Relaxed structures: Fm-3m LuN(100) on F-43m InP(110)

9 cells of LuN(100) on 4 of InP(110), with [01-2] along [1-1-1]; the film is strained by +1.9% and −3.9% in the plane and +0.4% along its normal. The learned potential PET-MAD placed the film on the substrate, for up to three pairs of terminations. DFT then relaxed up to 6 Å on each side of the interface, with the rest of the substrate held and the rest of the film rigid, and the same atoms of each slab alone.

The interface (44 In, 90 Lu, 90 N and 44 P atoms), relaxed in r2SCAN+rVV10:
268
Lattice="8.3241 5.886 0 -8.3241 5.886 0 0 0 60.48" pbc="T T F"
P -2.083 4.235 7.731
P 2.079 4.235 7.731
P -2.083 10.121 7.731
P 2.079 10.121 7.731
In -4.165 5.468 8.392
In -0.003 5.468 8.392
In 4.159 5.468 8.392
In -0.003 11.354 8.392
In -2.079 2.93 9.952
In 2.084 2.93 9.952
In -2.079 8.816 9.952
In 2.084 8.816 9.952
P 0.002 1.466 10.052
P -4.16 7.352 10.052
P 0.002 7.352 10.052
P 4.164 7.352 10.052
P -2.08 4.383 12.086
P 2.082 4.383 12.086
In -4.16 5.865 12.146
In 0.002 5.865 12.146
In 4.164 5.865 12.146
P -2.08 10.269 12.086
P 2.082 10.269 12.086
In 0.002 11.752 12.146
P 0 1.472 14.192
In -2.081 2.943 14.192
In 2.081 2.943 14.192
P -4.162 7.357 14.192
P 0 7.358 14.192
P 4.162 7.357 14.192
In -2.081 8.829 14.192
In 2.081 8.829 14.192
In 0 0 16.273
P -6.243 4.414 16.273
P -2.081 4.415 16.273
P 2.081 4.415 16.273
P 6.243 4.414 16.273
In -4.162 5.886 16.273
In 0 5.886 16.273
In 4.162 5.886 16.273
P 0 1.472 18.354
In -2.081 2.943 18.354
In 2.081 2.943 18.354
P -4.162 7.357 18.354
P 0 7.358 18.354
P 4.162 7.357 18.354
In -2.081 8.829 18.354
In 2.081 8.829 18.354
In 0 0 20.435
P -6.243 4.414 20.435
P -2.081 4.415 20.435
P 2.081 4.415 20.435
P 6.243 4.414 20.435
In -4.162 5.886 20.435
In 0 5.886 20.435
In 4.162 5.886 20.435
P 0 1.472 22.516
In -2.081 2.943 22.516
In 2.081 2.943 22.516
P -4.162 7.357 22.516
P 0 7.358 22.516
P 4.162 7.357 22.516
In -2.081 8.829 22.516
In 2.081 8.829 22.516
P -2.062 4.412 24.59
P 2.114 4.455 24.555
In -8.262 5.869 24.568
In -4.158 5.861 24.572
In 4.216 5.892 24.636
P 2.108 10.227 24.637
P -2.026 10.297 24.584
In 0.017 5.906 24.657
P 0.085 1.567 26.6
P -4.125 7.434 26.602
In -1.981 8.8 26.649
In -2.07 2.919 26.655
In 2.158 3.083 26.683
In 2.089 8.665 26.701
P 4.224 7.271 26.808
P 0.008 7.211 26.875
In -4.061 5.572 28.268
In 0.143 11.492 28.271
P 2.177 10.176 28.731
P -1.886 10.112 28.794
P -2.116 4.169 28.854
P 2.256 4.21 28.919
In 0.117 5.502 28.949
In 4.452 5.747 28.916
N 4.914 6.182 31.203
N 0.313 5.562 31.341
N 1.275 0.924 31.545
Lu 0.875 3.15 31.459
Lu -1.988 5.185 31.503
Lu 2.649 5.832 31.525
Lu 7.328 6.469 31.545
Lu -0.094 7.851 31.549
Lu 4.54 8.487 31.452
Lu -2.839 9.68 31.491
Lu 1.767 10.397 31.501
N -1.419 2.814 31.639
N -4.253 4.875 31.611
Lu -4.713 7.145 31.59
N -2.406 7.452 31.592
N 2.234 8.081 31.613
N 3.223 3.494 31.684
N -0.503 10.081 31.665
Lu -1.471 2.885 33.835
N 0.845 3.229 33.834
N -1.918 5.174 33.849
N 2.687 5.825 33.819
N 7.286 6.468 33.83
N -0.087 7.764 33.836
Lu 2.235 8.121 33.847
N 4.546 8.418 33.813
Lu 3.147 3.542 33.863
N 5.473 3.89 33.859
Lu -4.256 4.835 33.863
Lu 0.36 5.491 33.866
Lu 4.994 6.148 33.893
Lu -7.019 6.796 33.868
N -4.717 7.119 33.859
Lu -2.393 7.455 33.871
Lu -0.551 10.081 33.87
N 1.777 10.41 33.886
N -1.473 2.88 36.217
Lu 0.839 3.207 36.217
N 3.151 3.534 36.217
N -4.248 4.841 36.217
Lu -1.936 5.168 36.217
N 0.377 5.495 36.217
Lu 2.689 5.823 36.217
N 5.001 6.149 36.217
Lu 7.313 6.476 36.217
N -7.023 6.803 36.217
Lu -4.71 7.13 36.217
N -2.398 7.457 36.217
Lu -0.086 7.785 36.217
N 2.226 8.111 36.217
Lu 4.539 8.438 36.217
Lu -2.861 9.746 36.217
N -0.548 10.073 36.217
Lu 1.764 10.4 36.217
Lu -1.473 2.88 38.585
N 0.839 3.207 38.585
Lu 3.151 3.534 38.585
Lu -4.248 4.841 38.585
N -1.936 5.168 38.585
Lu 0.377 5.495 38.585
N 2.689 5.823 38.585
Lu 5.001 6.149 38.585
N 7.313 6.476 38.585
Lu -7.023 6.803 38.585
N -4.71 7.13 38.585
Lu -2.398 7.457 38.585
N -0.086 7.785 38.585
Lu 2.226 8.111 38.585
N 4.539 8.438 38.585
N -2.861 9.746 38.585
Lu -0.548 10.073 38.585
N 1.764 10.4 38.585
N -1.473 2.88 40.954
Lu 0.839 3.207 40.954
N 3.151 3.534 40.954
N -4.248 4.841 40.954
Lu -1.936 5.168 40.954
N 0.377 5.495 40.954
Lu 2.689 5.823 40.954
N 5.001 6.149 40.954
Lu 7.313 6.476 40.954
N -7.023 6.803 40.954
Lu -4.71 7.13 40.954
N -2.398 7.457 40.954
Lu -0.086 7.785 40.954
N 2.226 8.111 40.954
Lu 4.539 8.438 40.954
Lu -2.861 9.746 40.954
N -0.548 10.073 40.954
Lu 1.764 10.4 40.954
Lu -1.473 2.88 43.322
N 0.839 3.207 43.322
Lu 3.151 3.534 43.322
Lu -4.248 4.841 43.322
N -1.936 5.168 43.322
Lu 0.377 5.495 43.322
N 2.689 5.823 43.322
Lu 5.001 6.149 43.322
N 7.313 6.476 43.322
Lu -7.023 6.803 43.322
N -4.71 7.13 43.322
Lu -2.398 7.457 43.322
N -0.086 7.785 43.322
Lu 2.226 8.111 43.322
N 4.539 8.438 43.322
N -2.861 9.746 43.322
Lu -0.548 10.073 43.322
N 1.764 10.4 43.322
N -1.473 2.88 45.69
Lu 0.839 3.207 45.69
N 3.151 3.534 45.69
N -4.248 4.841 45.69
Lu -1.936 5.168 45.69
N 0.377 5.495 45.69
Lu 2.689 5.823 45.69
N 5.001 6.149 45.69
Lu 7.313 6.476 45.69
N -7.023 6.803 45.69
Lu -4.71 7.13 45.69
N -2.398 7.457 45.69
Lu -0.086 7.785 45.69
N 2.226 8.111 45.69
Lu 4.539 8.438 45.69
Lu -2.861 9.746 45.69
N -0.548 10.073 45.69
Lu 1.764 10.4 45.69
Lu -1.473 2.88 48.058
N 0.839 3.207 48.058
Lu 3.151 3.534 48.058
Lu -4.248 4.841 48.058
N -1.936 5.168 48.058
Lu 0.377 5.495 48.058
N 2.689 5.823 48.058
Lu 5.001 6.149 48.058
N 7.313 6.476 48.058
Lu -7.023 6.803 48.058
N -4.71 7.13 48.058
Lu -2.398 7.457 48.058
N -0.086 7.785 48.058
Lu 2.226 8.111 48.058
N 4.539 8.438 48.058
N -2.861 9.746 48.058
Lu -0.548 10.073 48.058
N 1.764 10.4 48.058
N 1.302 0.92 50.421
N -1.472 2.882 50.421
Lu 0.84 3.206 50.404
N 3.152 3.536 50.421
N -4.247 4.844 50.421
Lu -1.935 5.168 50.404
N 0.377 5.498 50.421
Lu 2.69 5.822 50.404
N 5.002 6.152 50.421
Lu 7.314 6.476 50.404
Lu -4.709 7.13 50.404
N -2.397 7.46 50.421
Lu -0.085 7.784 50.404
N 2.227 8.114 50.421
Lu 4.539 8.438 50.404
Lu -2.86 9.746 50.404
N -0.548 10.076 50.421
Lu 1.765 10.4 50.404
Lu -1.472 2.881 52.712
N 0.842 3.21 52.708
Lu 3.153 3.535 52.712
Lu -4.246 4.843 52.712
N -1.933 5.172 52.708
Lu 0.378 5.497 52.712
N 2.691 5.826 52.708
Lu 5.003 6.151 52.712
N 7.316 6.48 52.708
Lu -7.021 6.805 52.712
N -4.708 7.134 52.708
Lu -2.397 7.459 52.712
N -0.083 7.788 52.708
Lu 2.228 8.113 52.712
N 4.541 8.442 52.708
N -2.858 9.75 52.708
Lu -0.547 10.075 52.712
N 1.766 10.404 52.708

The strained slab of Fm-3m LuN(100) alone (90 Lu and 90 N atoms), relaxed in r2SCAN+rVV10:
180
Lattice="8.3241 5.886 0 -8.3241 5.886 0 0 0 34.56" pbc="T T F"
N -1.387 2.829 6.724
Lu 0.924 3.155 6.696
N 3.237 3.483 6.724
N -4.162 4.791 6.724
Lu -1.85 5.117 6.696
N 0.462 5.445 6.724
Lu 2.774 5.771 6.696
N 5.087 6.099 6.724
Lu 7.399 6.425 6.696
N -6.937 6.753 6.724
Lu -4.625 7.079 6.696
N -2.312 7.407 6.724
Lu 0 7.733 6.696
N 2.312 8.061 6.724
Lu 4.624 8.387 6.696
Lu -2.775 9.695 6.696
N -0.463 10.023 6.724
Lu 1.849 10.349 6.696
Lu -1.388 2.828 9.003
N 0.925 3.156 8.989
Lu 3.236 3.482 9.003
Lu -4.163 4.79 9.003
N -1.85 5.118 8.989
Lu 0.462 5.444 9.003
N 2.774 5.772 8.989
Lu 5.086 6.098 9.003
N 7.399 6.426 8.989
Lu -6.937 6.752 9.003
N -4.625 7.08 8.989
Lu -2.313 7.406 9.003
N 0 7.734 8.989
Lu 2.312 8.06 9.003
N 4.624 8.388 8.989
N -2.775 9.696 8.989
Lu -0.463 10.022 9.003
N 1.849 10.35 8.989
N -1.388 2.828 11.36
Lu 0.924 3.155 11.36
N 3.237 3.482 11.36
N -4.163 4.79 11.36
Lu -1.85 5.117 11.36
N 0.462 5.444 11.36
Lu 2.774 5.771 11.36
N 5.086 6.098 11.36
Lu 7.399 6.425 11.36
N -6.937 6.752 11.36
Lu -4.625 7.079 11.36
N -2.313 7.406 11.36
Lu -0.001 7.733 11.36
N 2.312 8.06 11.36
Lu 4.624 8.387 11.36
Lu -2.775 9.695 11.36
N -0.463 10.022 11.36
Lu 1.849 10.349 11.36
Lu -1.388 2.828 13.729
N 0.924 3.155 13.729
Lu 3.237 3.482 13.729
Lu -4.163 4.79 13.729
N -1.85 5.117 13.729
Lu 0.462 5.444 13.729
N 2.774 5.771 13.729
Lu 5.086 6.098 13.729
N 7.399 6.425 13.729
Lu -6.937 6.752 13.729
N -4.625 7.079 13.729
Lu -2.313 7.406 13.729
N -0.001 7.733 13.729
Lu 2.312 8.06 13.729
N 4.624 8.387 13.729
N -2.775 9.695 13.729
Lu -0.463 10.022 13.729
N 1.849 10.349 13.729
N -1.388 2.828 16.097
Lu 0.924 3.155 16.097
N 3.237 3.482 16.097
N -4.163 4.79 16.097
Lu -1.85 5.117 16.097
N 0.462 5.444 16.097
Lu 2.774 5.771 16.097
N 5.086 6.098 16.097
Lu 7.399 6.425 16.097
N -6.937 6.752 16.097
Lu -4.625 7.079 16.097
N -2.313 7.406 16.097
Lu -0.001 7.733 16.097
N 2.312 8.06 16.097
Lu 4.624 8.387 16.097
Lu -2.775 9.695 16.097
N -0.463 10.022 16.097
Lu 1.849 10.349 16.097
Lu -1.388 2.828 18.465
N 0.924 3.155 18.465
Lu 3.237 3.482 18.465
Lu -4.163 4.79 18.465
N -1.85 5.117 18.465
Lu 0.462 5.444 18.465
N 2.774 5.771 18.465
Lu 5.086 6.098 18.465
N 7.399 6.425 18.465
Lu -6.937 6.752 18.465
N -4.625 7.079 18.465
Lu -2.313 7.406 18.465
N -0.001 7.733 18.465
Lu 2.312 8.06 18.465
N 4.624 8.387 18.465
N -2.775 9.695 18.465
Lu -0.463 10.022 18.465
N 1.849 10.349 18.465
N -1.388 2.828 20.833
Lu 0.924 3.155 20.833
N 3.237 3.482 20.833
N -4.163 4.79 20.833
Lu -1.85 5.117 20.833
N 0.462 5.444 20.833
Lu 2.774 5.771 20.833
N 5.086 6.098 20.833
Lu 7.399 6.425 20.833
N -6.937 6.752 20.833
Lu -4.625 7.079 20.833
N -2.313 7.406 20.833
Lu -0.001 7.733 20.833
N 2.312 8.06 20.833
Lu 4.624 8.387 20.833
Lu -2.775 9.695 20.833
N -0.463 10.022 20.833
Lu 1.849 10.349 20.833
Lu -1.388 2.828 23.201
N 0.924 3.155 23.201
Lu 3.237 3.482 23.201
Lu -4.163 4.79 23.201
N -1.85 5.117 23.201
Lu 0.462 5.444 23.201
N 2.774 5.771 23.201
Lu 5.086 6.098 23.201
N 7.399 6.425 23.201
Lu -6.937 6.752 23.201
N -4.625 7.079 23.201
Lu -2.313 7.406 23.201
N -0.001 7.733 23.201
Lu 2.312 8.06 23.201
N 4.624 8.387 23.201
N -2.775 9.695 23.201
Lu -0.463 10.022 23.201
N 1.849 10.349 23.201
Lu 0.925 3.155 25.547
Lu -1.849 5.117 25.547
Lu 2.775 5.771 25.547
Lu 7.399 6.425 25.547
Lu -4.624 7.079 25.547
Lu 0 7.733 25.547
Lu 4.625 8.386 25.547
Lu -2.774 9.695 25.547
Lu 1.85 10.349 25.547
N -1.387 2.831 25.564
N 3.237 3.485 25.564
N -4.162 4.793 25.564
N 0.463 5.447 25.564
N 5.087 6.101 25.564
N -6.937 6.755 25.564
N -2.312 7.409 25.564
N 2.312 8.063 25.564
N -0.462 10.025 25.564
Lu -1.386 2.829 27.856
N 0.927 3.158 27.851
Lu 3.238 3.483 27.856
Lu -4.161 4.791 27.856
N -1.848 5.12 27.851
Lu 0.463 5.445 27.856
N 2.777 5.774 27.851
Lu 5.088 6.099 27.856
N 7.401 6.428 27.851
Lu -6.936 6.753 27.856
N -4.623 7.082 27.851
Lu -2.311 7.407 27.856
N 0.002 7.736 27.851
Lu 2.313 8.061 27.856
N 4.627 8.39 27.851
N -2.773 9.698 27.851
Lu -0.462 10.023 27.856
N 1.852 10.352 27.851
